Relaxed surfaces of PbTiO3 (P4122)

Miller indices refer to the conventional cell with roughly a = 4.0 Å, c = 15.6 Å. A slab's termination, or an adsorbate's site, needn't be the most stable one. Unless it was free, the lattice is the bulk crystal's, which may come from another functional.

A (001) slab (24 O, 8 Pb and 8 Ti atoms), relaxed in r2SCAN with the first 16 atoms held:
40
Lattice="3.986 0 0 0 7.9721 0 0 0 30.387" pbc="T T F"
O 2.05 0.047 13.213
Ti 1.889 1.889 13.233
O 2.05 4.033 13.213
Ti 1.889 5.875 13.233
O 0.047 2.05 13.253
O 0.047 6.036 13.253
O 1.993 2.1 15.194
Pb 0 3.716 15.194
O 1.993 6.086 15.194
Pb 0 7.702 15.194
O 3.939 2.05 17.134
O 3.939 6.036 17.134
O 1.936 0.047 17.174
Ti 2.097 1.889 17.154
O 1.936 4.033 17.174
Ti 2.097 5.875 17.154
O 2.041 2.136 7.376
Pb 3.885 3.598 7.489
Ti 1.965 1.775 9.109
O 2.123 4.172 9.08
O 0.083 6.031 9.226
O 0.044 2.145 9.285
O 2.083 7.947 9.301
Ti 1.861 5.981 9.462
Pb 3.8 3.719 11.228
Pb 3.752 7.916 11.24
O 2.083 2.068 11.267
O 2.06 6.036 11.276
O 1.926 2.05 19.111
Pb 0.234 3.93 19.148
O 1.903 6.054 19.12
Pb 0.186 7.705 19.16
Ti 2.125 1.995 20.925
O 1.903 3.961 21.086
O 3.942 6.131 21.102
O 3.903 2.045 21.161
O 1.863 0.186 21.307
Ti 2.021 5.761 21.278
Pb 0.101 7.584 22.898
O 1.945 6.122 23.011

A (001) slab (12 O, 4 Pb and 4 Ti atoms), relaxed in r2SCAN with the first 10 atoms held:
20
Lattice="3.986 0 0 0 3.986 0 0 0 28.4462" pbc="T T F"
Pb 3.716 0 11.272
O 2.1 1.993 11.272
O 2.05 0.047 13.213
Ti 1.889 1.889 13.233
O 0.047 2.05 13.253
O 1.993 2.1 15.194
Pb 0 3.716 15.194
O 3.939 2.05 17.134
O 1.936 0.047 17.174
Ti 2.097 1.889 17.154
O 2.137 1.994 7.391
Pb 3.489 3.981 7.392
O 2.125 0.003 9.263
O 0.056 2.003 9.288
Ti 1.846 1.995 9.258
O 1.927 1.994 19.156
Pb 0.177 0.008 19.304
Ti 2.109 2.064 20.967
O 3.913 1.95 21.1
O 1.927 3.926 21.089

A (101) slab (72 O, 24 Pb and 24 Ti atoms), relaxed in r2SCAN with the first 44 atoms held:
120
Lattice="7.9721 0 0 0 16.1855 0 0 0 26.2898" pbc="T T F"
O 2.1 7.111 11.213
O 6.086 7.111 11.213
Pb 0.27 15.204 11.213
Pb 4.256 15.204 11.213
O 0.047 9.045 11.646
O 4.033 9.045 11.646
O 1.936 0.888 11.736
O 5.922 0.888 11.736
Ti 1.889 8.986 11.797
Ti 5.875 8.986 11.797
Pb 0 2.886 11.918
Pb 3.986 2.886 11.918
O 1.993 10.938 12.075
O 5.979 10.938 12.075
O 3.939 12.807 12.602
O 7.925 12.807 12.602
O 2.05 4.728 12.712
O 6.036 4.728 12.712
Ti 2.097 12.787 12.763
Ti 6.083 12.787 12.763
Pb 3.716 6.62 13.145
Pb 7.702 6.62 13.145
O 1.886 14.713 13.145
O 5.872 14.713 13.145
Ti 2.097 0.454 13.527
Ti 6.083 0.454 13.527
O 2.05 8.513 13.578
O 6.036 8.513 13.578
O 3.939 0.433 13.688
O 7.925 0.433 13.688
O 1.993 2.302 14.215
O 5.979 2.302 14.215
Pb 0 10.355 14.372
Pb 3.986 10.355 14.372
Ti 1.889 4.255 14.493
Ti 5.875 4.255 14.493
O 0.047 4.196 14.644
O 4.033 4.196 14.644
O 1.936 12.353 14.553
O 5.922 12.353 14.553
O 2.1 6.129 15.077
O 6.086 6.129 15.077
Pb 0.27 14.222 15.077
Pb 4.256 14.222 15.077
O 2.539 9.236 6.91
O 5.258 9.076 7.135
O 7.923 10.01 7.675
Pb 7.9 16.108 7.678
O 6.024 2.111 7.885
O 1.965 2.22 7.933
Ti 1.712 10.336 7.968
Ti 6.171 10.225 8.057
O 2.076 12.171 8.059
O 5.728 12.029 8.221
Pb 3.589 3.837 8.26
Pb 3.706 7.927 8.253
Pb 7.655 3.757 8.355
O 7.805 13.959 8.582
O 1.999 5.492 8.799
O 6.119 5.696 8.856
Ti 2.195 13.781 8.947
O 3.977 13.979 8.949
Ti 5.992 13.708 8.958
O 1.828 15.735 9.053
O 5.956 15.77 9.094
Pb 7.649 7.468 9.394
Ti 5.853 1.431 9.498
Ti 1.982 1.487 9.548
O 2.124 9.617 9.628
O 7.969 1.413 9.664
O 3.964 1.61 9.795
O 6.036 9.509 9.75
O 6.172 3.332 10.303
O 1.948 3.271 10.409
Pb 3.977 11.246 10.529
Ti 5.853 5.247 10.591
Ti 1.926 5.314 10.589
Pb 0.012 11.359 10.62
O 4.017 5.016 10.67
O 1.891 13.366 10.694
O 6 13.384 10.729
O 0.048 5.27 10.77
O 4.034 7.97 15.52
O 0.031 8.225 15.62
O 2.014 16.043 15.561
O 5.877 16.06 15.596
Pb 3.998 1.882 15.67
Ti 5.912 7.927 15.7
Ti 1.867 7.993 15.698
Pb 7.963 1.995 15.761
O 5.934 9.97 15.881
O 2.186 9.909 15.987
O 2.049 3.732 16.54
O 7.95 11.63 16.495
O 3.983 11.828 16.626
O 6.111 3.623 16.662
Ti 5.969 11.754 16.741
Ti 1.867 11.81 16.791
Pb 3.663 5.773 16.896
O 1.97 13.656 17.196
O 5.814 13.692 17.237
O 7.963 15.447 17.341
Ti 6.181 15.645 17.343
Ti 2.006 15.718 17.332
O 2.133 7.545 17.434
O 5.985 7.749 17.491
O 3.819 15.467 17.708
Pb 3.669 9.484 17.935
Pb 7.692 5.314 18.037
Pb 7.575 9.403 18.03
O 1.742 1.211 18.069
O 6.062 1.07 18.231
Ti 2.185 3.016 18.233
Ti 5.698 2.905 18.322
O 5.951 11.02 18.357
O 2.038 11.129 18.405
O 3.937 3.23 18.615
Pb 3.914 13.318 18.612
O 1.272 4.165 19.154
O 6.525 4.005 19.38

A (210) slab (72 O, 24 Pb and 24 Ti atoms), relaxed in r2SCAN with the first 46 atoms held:
120
Lattice="8.913 0 0 0 15.687 0 0 0 25.4555" pbc="T T F"
Pb 7.372 7.844 10.825
O 2.69 1.981 10.874
O 2.607 5.863 10.915
O 2.658 9.824 11.017
O 2.741 13.706 10.975
Pb 6.889 0 11.066
Pb 7.251 3.922 11.186
O 0.843 3.922 11.741
Ti 0.938 9.804 11.697
O 0.987 0 11.789
O 5.378 1.941 11.769
O 5.276 5.903 11.82
Ti 0.752 13.726 11.79
Ti 1.031 5.883 11.883
O 0.795 7.844 11.884
O 5.318 9.784 11.903
O 0.939 11.765 11.932
O 5.419 13.746 11.853
Ti 0.845 1.961 11.976
Pb 3.445 11.765 12.487
Pb 3.806 7.844 12.607
O 8.038 1.981 12.656
O 7.955 5.863 12.698
Pb 3.324 0 12.848
O 8.005 9.824 12.799
O 8.089 13.706 12.758
Pb 3.686 3.922 12.969
O 6.191 3.922 13.523
Ti 6.286 9.804 13.479
O 6.335 0 13.571
O 1.813 1.941 13.552
O 1.711 5.903 13.603
O 1.854 13.746 13.635
Ti 6.099 13.726 13.572
Ti 6.379 5.883 13.666
O 6.143 7.844 13.667
O 1.753 9.784 13.686
O 6.287 11.765 13.715
Ti 6.193 1.961 13.759
Pb 8.792 11.765 14.269
O 4.473 1.981 14.439
Pb 0.241 7.844 14.39
O 4.389 5.863 14.48
O 4.524 13.706 14.54
Pb 8.672 0 14.631
O 4.44 9.824 14.582
Pb 2.625 7.43 7.161
O 8.794 10.316 7.241
O 8.781 13.182 7.309
Pb 4.947 0.001 7.632
O 0.902 6.018 7.559
Pb 5.279 4.093 7.746
O 8.162 0.346 7.887
O 7.981 3.891 7.906
O 7.779 7.68 8.217
Pb 1.34 11.715 8.184
O 3.581 1.663 8.341
O 3.629 5.858 8.314
O 3.249 9.495 8.322
O 3.463 14.051 8.324
Ti 8.258 5.831 8.392
Ti 7.84 9.477 8.435
Ti 7.92 2.108 8.519
Ti 8.007 14.216 8.454
O 6.203 2.042 9.013
O 6.145 9.978 9.042
O 6.299 13.78 8.992
O 6.218 5.679 9.101
Pb 1.895 0.228 9.275
Pb 2.026 4.254 9.26
Ti 4.24 9.75 9.714
O 4.384 3.892 9.867
Ti 4.23 13.678 9.911
O 0.01 2.016 9.978
Ti 4.613 6.05 10.044
O 8.82 9.811 10.023
O 0.046 13.784 10.008
O 4.656 15.662 10.04
Ti 4.367 1.991 10.147
O 8.798 5.836 10.103
O 4.553 7.876 10.107
O 4.425 11.76 10.073
Pb 6.694 11.731 10.72
Pb 0.437 3.888 14.735
O 2.577 0.032 15.348
Ti 2.763 9.834 15.308
O 7.223 1.968 15.432
O 2.705 3.916 15.382
O 7.084 5.94 15.447
O 2.474 7.818 15.415
O 7.245 13.679 15.353
Ti 2.517 13.893 15.412
Ti 2.9 5.834 15.544
O 7.121 9.86 15.478
O 2.747 11.736 15.588
Ti 2.89 1.906 15.742
Pb 5.235 8.071 16.18
Pb 5.104 12.098 16.196
O 0.986 2.135 16.413
O 0.928 9.886 16.442
O 0.913 13.523 16.355
O 0.831 5.937 16.464
Ti 8.123 9.952 16.937
Ti 8.203 1.634 17.02
Ti 8.037 6.372 17.001
O 3.881 1.652 17.134
O 3.668 6.207 17.132
O 3.55 9.507 17.115
O 3.501 13.702 17.141
Ti 7.786 13.674 17.063
O 8.264 15.524 17.238
Pb 5.791 3.872 17.271
O 8.063 11.734 17.549
O 7.882 8.19 17.568
Pb 1.851 11.937 17.709
Pb 2.183 7.845 17.823
O 6.229 13.861 17.896
O 7.262 5.338 18.147
O 7.25 2.473 18.214
Pb 4.505 15.273 18.295

A (100) slab (36 O, 12 Pb and 12 Ti atoms), relaxed in r2SCAN with the first 26 atoms held:
60
Lattice="3.986 0 0 0 15.687 0 0 0 26.7513" pbc="T T F"
O 2.05 9.784 11.336
O 1.936 13.746 11.336
Pb 0.27 0 11.383
O 1.936 1.941 11.429
O 2.05 5.903 11.429
Pb 3.716 7.844 11.383
Pb 0 11.765 11.652
Ti 2.097 1.961 13.272
Ti 1.889 5.883 13.272
O 0.047 9.824 13.319
O 1.993 11.765 13.268
O 3.939 13.706 13.319
O 1.886 0 13.376
O 3.939 1.981 13.432
O 0.047 5.863 13.432
O 2.1 7.844 13.376
O 1.993 3.922 13.483
Ti 1.889 9.804 13.48
Ti 2.097 13.726 13.48
Pb 0 3.922 15.099
O 2.05 9.784 15.322
O 1.936 13.746 15.322
Pb 0.27 0 15.369
O 1.936 1.941 15.415
O 2.05 5.903 15.415
Pb 3.716 7.844 15.369
Pb 0.491 0.027 7.351
O 2.044 1.702 7.369
O 1.837 13.763 7.496
Pb 0.13 11.963 7.674
O 2.022 11.574 9.034
Ti 2.12 2.029 9.077
O 0.071 9.754 9.271
O 0.007 1.923 9.387
O 2.042 3.944 9.405
O 2.092 7.772 9.377
O 3.943 13.543 9.359
Ti 2.084 13.787 9.389
O 1.867 15.657 9.4
O 0.087 5.842 9.459
Ti 1.884 9.711 9.546
Ti 1.866 5.905 9.562
Pb 0.027 3.701 10.996
Pb 3.959 11.545 15.755
Ti 2.102 1.867 17.205
Ti 2.12 13.749 17.19
O 1.944 11.787 17.347
O 3.899 13.685 17.293
O 0.043 5.7 17.392
Ti 1.902 5.944 17.363
O 2.119 7.814 17.351
O 3.979 9.766 17.364
O 1.894 15.615 17.374
O 3.915 1.911 17.48
O 1.964 3.73 17.718
Ti 1.866 9.872 17.674
Pb 3.856 4.119 19.077
O 2.149 5.92 19.256
Pb 3.495 7.87 19.4
O 1.942 9.545 19.382
